Relaxed crystal structures

Tb6Ni2Ga (Immm), relaxed in r2SCAN:
{"group": "Immm", "cell": {"a": 9.224, "b": 9.658, "c": 9.921}, "sites": [["Tb", "8l", 0, 0.3045, 0.2334], ["Tb", "8m", 0.1926, 0, 0.1726], ["Tb", "8n", 0.287, 0.3209, 0], ["Ni", "4g", 0, 0.1499, 0], ["Ni", "4i", 0, 0, 0.3775], ["Ga", "2b", 0, 0.5, 0.5], ["Ga", "2d", 0.5, 0, 0.5]]}

Tb11Ni4In9 (Cmmm), relaxed in r2SCAN:
{"group": "Cmmm", "cell": {"a": 14.419, "b": 21.649, "c": 3.634}, "sites": [["Tb", "2a", 0, 0, 0], ["Tb", "4g", 0.3128, 0, 0], ["Tb", "4i", 0, 0.161, 0], ["Tb", "4i", 0, 0.3747, 0], ["Tb", "8p", 0.248, 0.1686, 0], ["Ni", "8q", 0.1523, 0.3987, 0.5], ["In", "2c", 0.5, 0, 0.5], ["In", "8q", 0.104, 0.2639, 0.5], ["In", "8q", 0.1491, 0.0705, 0.5]]}

Tb5NiPb3 (P63/mcm), relaxed in r2SCAN:
{"group": "P6_3/mcm", "cell": {"a": 9.138, "c": 6.748}, "sites": [["Tb", "4d", "1/3", "2/3", 0], ["Tb", "6g", 0.2372, 0, 0.25], ["Ni", "2b", 0, 0, 0], ["Pb", "6g", 0.6, 0, 0.25]]}
